Relaxed crystal structures

Ta2RuH (I4/mcm), relaxed in r2SCAN:
{"group": "I4/mcm", "cell": {"a": 6.275, "c": 5.4}, "sites": [["Ta", "8h", 0.1649, 0.6649, 0], ["Ru", "4a", 0, 0, 0.25], ["H", "4b", 0, 0.5, 0.25]]}

Zr2RhH (I4/mcm), relaxed in r2SCAN:
{"group": "I4/mcm", "cell": {"a": 6.615, "c": 5.585}, "sites": [["Zr", "8h", 0.1662, 0.6662, 0], ["Rh", "4a", 0, 0, 0.25], ["H", "4b", 0, 0.5, 0.25]]}

MoN2H (P3m1), relaxed in r2SCAN:
{"group": "P3m1", "cell": {"a": 2.934, "c": 5.287}, "sites": [["Mo", "1a", 0, 0, 0], ["N", "1b", "1/3", "2/3", 0.2347], ["N", "1b", "1/3", "2/3", 0.7969], ["H", "1b", "1/3", "2/3", 0.4295]]}

WN2H (P3m1), relaxed in r2SCAN:
{"group": "P3m1", "cell": {"a": 2.943, "c": 5.316}, "sites": [["W", "1a", 0, 0, 0], ["N", "1b", "1/3", "2/3", 0.234], ["N", "1b", "1/3", "2/3", 0.7974], ["H", "1b", "1/3", "2/3", 0.4274]]}

WN2H (R3m), relaxed in r2SCAN:
{"group": "R3m", "cell": {"a": 2.942, "c": 15.664}, "sites": [["W", "3a", 0, 0, 0], ["N", "3a", 0, 0, 0.4128], ["N", "3a", 0, 0, 0.2646], ["H", "3a", 0, 0, 0.4778]]}

Mo2NH (R-3m), relaxed in PBEsol:
{"group": "R-3m", "cell": {"a": 2.924, "c": 14.761}, "sites": [["Mo", "6c", 0, 0, 0.2428], ["N", "3a", 0, 0, 0], ["H", "3b", 0, 0, 0.5]]}

Mo2CH (I41/amd), relaxed in PBEsol:
{"group": "I4_1/amd", "origin": 1, "cell": {"a": 4.259, "c": 8.347}, "sites": [["Mo", "8e", 0, 0, 0.2473], ["C", "4a", 0, 0, 0], ["H", "4b", 0, 0, 0.5]]}

Mo2CH (P4/mmm), relaxed in PBEsol:
{"group": "P4/mmm", "cell": {"a": 2.994, "c": 4.221}, "sites": [["Mo", "1a", 0, 0, 0], ["Mo", "1d", 0.5, 0.5, 0.5], ["C", "1c", 0.5, 0.5, 0], ["H", "1b", 0, 0, 0.5]]}

Mo2CH (P4/mmm), relaxed in r2SCAN:
{"group": "P4/mmm", "cell": {"a": 3.012, "c": 4.244}, "sites": [["Mo", "1a", 0, 0, 0], ["Mo", "1d", 0.5, 0.5, 0.5], ["C", "1c", 0.5, 0.5, 0], ["H", "1b", 0, 0, 0.5]]}

Mo2CH (I41/amd), relaxed in r2SCAN:
{"group": "I4_1/amd", "origin": 1, "cell": {"a": 4.286, "c": 8.383}, "sites": [["Mo", "8e", 0, 0, 0.2472], ["C", "4a", 0, 0, 0], ["H", "4b", 0, 0, 0.5]]}

Nb2RuH (I4/mcm), relaxed in r2SCAN:
{"group": "I4/mcm", "cell": {"a": 6.268, "c": 5.453}, "sites": [["Nb", "8h", 0.1632, 0.6632, 0], ["Ru", "4a", 0, 0, 0.25], ["H", "4b", 0, 0.5, 0.25]]}

Nb2TcH (I4/mcm), relaxed in r2SCAN:
{"group": "I4/mcm", "cell": {"a": 6.358, "c": 5.416}, "sites": [["Nb", "8h", 0.1643, 0.6643, 0], ["Tc", "4a", 0, 0, 0.25], ["H", "4b", 0, 0.5, 0.25]]}

Mo2TcH (P-3m1), relaxed in PBEsol:
{"group": "P-3m1", "cell": {"a": 2.788, "c": 6.975}, "sites": [["Mo", "2d", "1/3", "2/3", 0.3137], ["Tc", "1a", 0, 0, 0], ["H", "1b", 0, 0, 0.5]]}

Mo2NH (I41/amd), relaxed in PBEsol:
{"group": "I4_1/amd", "origin": 1, "cell": {"a": 4.186, "c": 8.445}, "sites": [["Mo", "8e", 0, 0, 0.2498], ["N", "4a", 0, 0, 0], ["H", "4b", 0, 0, 0.5]]}
